Relaxed surfaces of Hf35C28Sb10Sn3GeTl (P3)

Miller indices refer to the conventional cell with roughly a = 8.7 Å, c = 21.2 Å. A slab's termination, or an adsorbate's site, needn't be the most stable one. Unless it was free, the lattice is the bulk crystal's, which may come from another functional.

A (0001) slab (28 C, 1 Ge, 35 Hf, 10 Sb, 3 Sn and 1 Tl atoms), relaxed in RPBE with the first 49 atoms held:
78
Lattice="8.8214 0 0 -4.4107 7.6395 0 0 0 33.3566" pbc="T T F"
Sb 3.789 0.658 6.243
Sb 6.357 2.953 6.243
Sb 3.086 4.029 6.243
Sb 0.629 1.893 6.25
Ge 0 5.093 6.32
Sb -3.086 6.149 6.25
Sb 2.457 7.238 6.25
Hf 1.892 0.362 8.693
Hf 7.562 1.458 8.693
Hf 4.411 2.547 8.685
Hf 1.251 3.651 8.71
Hf -1.875 4.731 8.71
Hf 3.778 5.82 8.693
Hf 0.624 6.898 8.71
C 0 0 9.859
C 5.668 1.092 9.858
C 2.522 2.185 9.858
C -0.63 3.269 9.874
C 5.042 4.363 9.858
C 1.895 5.459 9.874
C -1.264 6.551 9.874
Hf 3.78 0.729 11.322
Hf 0.63 1.818 11.323
Hf 6.3 2.909 11.322
Hf 3.152 4.001 11.322
Hf 0 5.093 11.334
Hf -3.152 6.185 11.323
Hf 2.522 7.276 11.323
C 1.89 0.364 12.599
C 7.561 1.455 12.599
C 4.411 2.547 12.599
C 1.261 3.637 12.6
C -1.891 4.729 12.6
C 3.781 5.821 12.599
C 0.63 6.913 12.6
Hf 0 0 13.957
Hf 5.671 1.092 13.956
Hf 2.521 2.183 13.956
Hf -0.631 3.273 13.957
Hf 5.041 4.365 13.956
Hf 1.892 5.457 13.957
Hf -1.261 6.549 13.957
C 3.78 0.728 15.309
C 0.63 1.818 15.309
C 6.301 2.91 15.309
C 3.151 4.002 15.309
C 0 5.093 15.31
C -3.151 6.184 15.309
C 2.521 7.276 15.309
Hf 1.89 0.365 16.589
Hf 7.56 1.454 16.589
Hf 4.411 2.547 16.59
Hf 1.261 3.637 16.586
Hf -1.892 4.729 16.586
Hf 3.782 5.82 16.589
Hf 0.631 6.913 16.586
C 5.673 1.096 18.048
C 2.524 2.179 18.048
C -0.629 3.274 18.043
C 5.036 4.365 18.048
C 1.89 5.457 18.043
C -1.261 6.547 18.043
C 0 0 18.053
Hf 3.778 0.726 19.209
Hf 0.628 1.824 19.209
Hf 6.304 2.909 19.209
Hf 3.15 4.005 19.209
Hf 0 5.093 19.196
Hf -3.145 6.184 19.209
Hf 2.517 7.271 19.209
Sb 1.906 0.352 21.654
Sb 7.564 1.475 21.654
Sb 4.411 2.547 21.67
Sb 3.762 5.813 21.654
Sn 1.272 3.641 21.77
Sn -1.893 4.718 21.77
Sn 0.622 6.92 21.77
Tl 0 5.093 24.432

A (0001) slab with H added as an adsorbate (28 C, 1 Ge, 1 H, 35 Hf, 10 Sb, 3 Sn and 1 Tl atoms), relaxed in RPBE with the first 29 atoms held:
79
Lattice="8.8214 0 0 -4.4107 7.6395 0 0 0 33.3566" pbc="T T F"
Tl 0 5.093 6.421
Sn 1.273 3.64 9.084
Sn -1.895 4.717 9.084
Sn 0.622 6.922 9.084
Sb 1.905 0.352 9.204
Sb 7.564 1.474 9.204
Sb 4.411 2.547 9.188
Sb 3.763 5.813 9.204
Hf 3.779 0.724 11.649
Hf 0.629 1.825 11.648
Hf 6.304 2.911 11.649
Hf 3.148 4.004 11.649
Hf -3.144 6.182 11.648
Hf 2.515 7.271 11.648
Hf 0 5.093 11.652
C 0 0 12.803
C 5.673 1.096 12.81
C 2.524 2.179 12.81
C -0.629 3.275 12.813
C 5.036 4.364 12.81
C 1.889 5.458 12.813
C -1.26 6.546 12.813
Hf 1.89 0.365 14.269
Hf 7.56 1.455 14.269
Hf 4.411 2.547 14.267
Hf 1.26 3.637 14.271
Hf -1.891 4.73 14.271
Hf 3.782 5.82 14.269
Hf 0.631 6.913 14.271
C 0.631 1.819 15.55
C -3.151 6.184 15.55
C 2.52 7.276 15.55
C 3.78 0.728 15.55
C 6.301 2.91 15.55
C 3.151 4.002 15.55
C 0 5.093 15.55
Hf 0 0 16.899
Hf 5.67 1.091 16.9
Hf 2.52 2.183 16.9
Hf -0.63 3.274 16.901
Hf 5.041 4.365 16.9
Hf 1.89 5.456 16.901
Hf -1.26 6.548 16.901
C 1.89 0.364 18.26
C 7.561 1.455 18.26
C 4.411 2.546 18.26
C 1.26 3.638 18.261
C -1.891 4.729 18.261
C 3.781 5.821 18.26
C 0.631 6.912 18.26
Hf 3.78 0.729 19.537
Hf 0.629 1.819 19.536
Hf 6.3 2.909 19.537
Hf 3.152 4.001 19.537
Hf 0 5.093 19.536
Hf -3.149 6.185 19.536
Hf 2.521 7.274 19.536
C 0 0 20.995
C 5.672 1.096 20.993
C 2.524 2.18 20.993
C -0.63 3.273 20.996
C 5.037 4.364 20.993
C 1.891 5.457 20.996
C -1.261 6.549 20.995
Hf 1.888 0.368 22.162
Hf 7.559 1.451 22.162
Hf 4.411 2.546 22.174
Hf 1.266 3.63 22.156
Hf -1.9 4.728 22.156
Hf 3.786 5.82 22.162
Hf 0.634 6.921 22.155
Ge 0.001 5.092 24.252
Sb 3.799 0.687 24.598
Sb 0.619 1.856 24.594
Sb 6.327 2.945 24.599
Sb 3.109 4.006 24.598
Sb -3.109 6.174 24.594
Sb 2.489 7.243 24.593
H 0 5.091 25.797

A (0001) slab with H added as an adsorbate (28 C, 1 Ge, 1 H, 35 Hf, 10 Sb, 3 Sn and 1 Tl atoms), relaxed in RPBE with the first 49 atoms held:
79
Lattice="8.8214 0 0 -4.4107 7.6395 0 0 0 33.3566" pbc="T T F"
Sb 3.789 0.658 6.243
Sb 6.357 2.953 6.243
Sb 3.086 4.029 6.243
Sb 0.629 1.893 6.25
Ge 0 5.093 6.32
Sb -3.086 6.149 6.25
Sb 2.457 7.238 6.25
Hf 1.892 0.362 8.693
Hf 7.562 1.458 8.693
Hf 4.411 2.547 8.685
Hf 1.251 3.651 8.71
Hf -1.875 4.731 8.71
Hf 3.778 5.82 8.693
Hf 0.624 6.898 8.71
C 0 0 9.859
C 5.668 1.092 9.858
C 2.522 2.185 9.858
C -0.63 3.269 9.874
C 5.042 4.363 9.858
C 1.895 5.459 9.874
C -1.264 6.551 9.874
Hf 3.78 0.729 11.322
Hf 0.63 1.818 11.323
Hf 6.3 2.909 11.322
Hf 3.152 4.001 11.322
Hf 0 5.093 11.334
Hf -3.152 6.185 11.323
Hf 2.522 7.276 11.323
C 1.89 0.364 12.599
C 7.561 1.455 12.599
C 4.411 2.547 12.599
C 1.261 3.637 12.6
C -1.891 4.729 12.6
C 3.781 5.821 12.599
C 0.63 6.913 12.6
Hf 0 0 13.957
Hf 5.671 1.092 13.956
Hf 2.521 2.183 13.956
Hf -0.631 3.273 13.957
Hf 5.041 4.365 13.956
Hf 1.892 5.457 13.957
Hf -1.261 6.549 13.957
C 3.78 0.728 15.309
C 0.63 1.818 15.309
C 6.301 2.91 15.309
C 3.151 4.002 15.309
C 0 5.093 15.31
C -3.151 6.184 15.309
C 2.521 7.276 15.309
Hf 1.891 0.364 16.588
Hf 7.56 1.454 16.588
Hf 4.411 2.546 16.588
Hf 1.259 3.637 16.585
Hf -1.891 4.73 16.591
Hf 3.782 5.82 16.589
Hf 0.631 6.912 16.585
C 5.671 1.097 18.038
C 2.523 2.176 18.041
C 1.892 5.46 18.035
C 0 0 18.053
C -0.628 3.275 18.052
C 5.035 4.366 18.053
C -1.262 6.544 18.052
Hf 3.779 0.731 19.207
Hf 0.635 1.817 19.209
Hf 6.297 2.894 19.207
Hf 3.143 4 19.2
Hf 0.02 5.097 19.196
Hf -3.153 6.192 19.216
Hf 2.514 7.28 19.208
Sb 7.573 1.472 21.646
Sb 4.399 2.548 21.639
Sn -1.793 4.704 21.566
Sb 3.738 5.821 21.603
Sb 1.917 0.346 21.655
Sn 1.28 3.628 21.759
Sn 0.61 6.938 21.755
H -2.007 4.717 23.282
Tl 1.826 5.471 24.423

A (0001) slab with OH added as an adsorbate (28 C, 1 Ge, 1 H, 35 Hf, 1 O, 10 Sb, 3 Sn and 1 Tl atoms), relaxed in RPBE with the first 29 atoms held:
80
Lattice="8.8214 0 0 -4.4107 7.6395 0 0 0 33.3566" pbc="T T F"
Tl 0 5.093 6.421
Sn 1.273 3.64 9.084
Sn -1.895 4.717 9.084
Sn 0.622 6.922 9.084
Sb 1.905 0.352 9.204
Sb 7.564 1.474 9.204
Sb 4.411 2.547 9.188
Sb 3.763 5.813 9.204
Hf 3.779 0.724 11.649
Hf 0.629 1.825 11.648
Hf 6.304 2.911 11.649
Hf 3.148 4.004 11.649
Hf -3.144 6.182 11.648
Hf 2.515 7.271 11.648
Hf 0 5.093 11.652
C 0 0 12.803
C 5.673 1.096 12.81
C 2.524 2.179 12.81
C -0.629 3.275 12.813
C 5.036 4.364 12.81
C 1.889 5.458 12.813
C -1.26 6.546 12.813
Hf 1.89 0.365 14.269
Hf 7.56 1.455 14.269
Hf 4.411 2.547 14.267
Hf 1.26 3.637 14.271
Hf -1.891 4.73 14.271
Hf 3.782 5.82 14.269
Hf 0.631 6.913 14.271
C 3.78 0.728 15.55
C 0.631 1.819 15.55
C 6.301 2.91 15.55
C 3.151 4.002 15.55
C 0 5.093 15.55
C -3.151 6.184 15.55
C 2.52 7.276 15.549
Hf 0 0 16.899
Hf 5.67 1.091 16.9
Hf 2.52 2.183 16.9
Hf -0.63 3.274 16.901
Hf 5.042 4.365 16.9
Hf 1.89 5.457 16.901
Hf -1.26 6.548 16.901
C 1.89 0.364 18.26
C 7.561 1.455 18.26
C 4.411 2.546 18.26
C 1.26 3.638 18.26
C -1.89 4.729 18.261
C 3.781 5.821 18.26
C 0.63 6.912 18.26
Hf 3.781 0.729 19.536
Hf 0.629 1.819 19.536
Hf 6.3 2.91 19.537
Hf 3.152 4.001 19.536
Hf 0 5.093 19.539
Hf -3.149 6.184 19.536
Hf 2.521 7.275 19.536
C 0 0.001 20.992
C 5.671 1.094 20.99
C 2.523 2.181 20.989
C -0.629 3.274 20.998
C 5.038 4.364 20.991
C 1.891 5.457 20.998
C -1.26 6.547 20.999
Hf 1.888 0.366 22.159
Hf 7.559 1.454 22.162
Hf 4.411 2.546 22.171
Hf 1.271 3.626 22.157
Hf -1.904 4.727 22.163
Hf 3.787 5.822 22.159
Hf 0.635 6.928 22.158
Ge -0.003 5.076 24.258
Sb 3.788 0.692 24.597
Sb 0.627 1.846 24.585
Sb 6.316 2.931 24.603
Sb 3.131 4.012 24.588
Sb -3.11 6.166 24.596
Sb 2.493 7.256 24.587
O -0.125 5.097 26.084
H 0.754 4.924 26.465
